Relaxed structures: P-3m1 PtS2(0001) on P63mc CdS(10-10)

8 cells of PtS2(0001) on 3 of CdS(10-10), with [11-20] along [0001]; the film is strained by +1.1% and −4.9% in the plane and +3.3% along its normal. The learned potential PET-MAD placed the film on the substrate, for up to three pairs of terminations. DFT then relaxed up to 6 Å on each side of the interface, with the rest of the substrate held and the rest of the film rigid, and the same atoms of each slab alone.

The strained slab of P-3m1 PtS2(0001) alone (40 Pt and 80 S atoms), relaxed in r2SCAN+rVV10:
120
Lattice="0 6.7608 0 -12.4477 0 0 0 0 38.4" pbc="T T F"
S -12.045 0.291 7.449
S -5.821 0.291 7.449
S -8.933 1.982 7.449
S -2.709 1.982 7.449
S -12.045 3.672 7.449
S -5.821 3.672 7.449
S -8.933 5.362 7.449
S -2.709 5.362 7.449
Pt -7.853 0.291 8.727
Pt -1.629 0.291 8.727
Pt -10.965 1.981 8.727
Pt -4.741 1.981 8.727
Pt -7.853 3.671 8.727
Pt -1.629 3.671 8.727
Pt -10.965 5.362 8.727
Pt -4.741 5.362 8.727
S -9.884 0.292 9.983
S -3.66 0.292 9.983
S -6.772 1.982 9.983
S -0.549 1.982 9.983
S -9.884 3.672 9.983
S -3.66 3.672 9.983
S -6.772 5.362 9.983
S -0.549 5.362 9.983
S -11.862 0.293 12.669
S -5.638 0.293 12.669
S -8.75 1.983 12.669
S -2.526 1.983 12.669
S -11.862 3.673 12.669
S -5.638 3.673 12.669
S -8.75 5.363 12.669
S -2.526 5.363 12.669
Pt -7.677 0.294 13.937
Pt -1.453 0.294 13.937
Pt -10.789 1.984 13.937
Pt -4.565 1.984 13.937
Pt -7.677 3.675 13.937
Pt -1.453 3.675 13.937
Pt -10.789 5.365 13.937
Pt -4.565 5.365 13.937
S -9.715 0.294 15.205
S -3.492 0.294 15.205
S -6.604 1.985 15.205
S -0.38 1.985 15.205
S -9.715 3.675 15.205
S -3.492 3.675 15.205
S -6.604 5.365 15.205
S -0.38 5.365 15.205
S -11.862 0.293 17.929
S -5.638 0.293 17.929
S -8.75 1.983 17.929
S -2.526 1.983 17.929
S -11.862 3.673 17.929
S -5.638 3.673 17.929
S -8.75 5.363 17.929
S -2.526 5.363 17.929
Pt -7.677 0.294 19.197
Pt -1.453 0.294 19.197
Pt -10.789 1.984 19.197
Pt -4.565 1.984 19.197
Pt -7.677 3.675 19.197
Pt -1.453 3.675 19.197
Pt -10.789 5.365 19.197
Pt -4.565 5.365 19.197
S -9.715 0.294 20.464
S -3.492 0.294 20.464
S -6.604 1.985 20.464
S -0.38 1.985 20.464
S -9.715 3.675 20.464
S -3.492 3.675 20.464
S -6.604 5.365 20.464
S -0.38 5.365 20.464
S -11.862 0.293 23.189
S -5.638 0.293 23.189
S -8.75 1.983 23.189
S -2.526 1.983 23.189
S -11.862 3.673 23.189
S -5.638 3.673 23.189
S -8.75 5.363 23.189
S -2.526 5.363 23.189
Pt -7.677 0.294 24.457
Pt -1.453 0.294 24.457
Pt -10.789 1.984 24.457
Pt -4.565 1.984 24.457
Pt -7.677 3.675 24.457
Pt -1.453 3.675 24.457
Pt -10.789 5.365 24.457
Pt -4.565 5.365 24.457
S -9.715 0.294 25.724
S -3.492 0.294 25.724
S -6.604 1.985 25.724
S -0.38 1.985 25.724
S -9.715 3.675 25.724
S -3.492 3.675 25.724
S -6.604 5.365 25.724
S -0.38 5.365 25.724
S -11.698 0.289 28.417
S -5.474 0.289 28.417
S -8.586 1.979 28.417
S -2.362 1.979 28.417
S -11.698 3.669 28.417
S -5.474 3.669 28.417
S -8.586 5.359 28.417
S -2.362 5.359 28.417
Pt -7.503 0.289 29.674
Pt -1.28 0.289 29.674
Pt -10.615 1.979 29.674
Pt -4.391 1.979 29.674
Pt -7.503 3.669 29.674
Pt -1.28 3.669 29.674
Pt -10.615 5.359 29.674
Pt -4.391 5.359 29.674
S -9.536 0.289 30.951
S -3.312 0.289 30.951
S -6.424 1.98 30.951
S -0.2 1.98 30.951
S -9.536 3.67 30.951
S -3.312 3.67 30.951
S -6.424 5.36 30.951
S -0.2 5.36 30.951
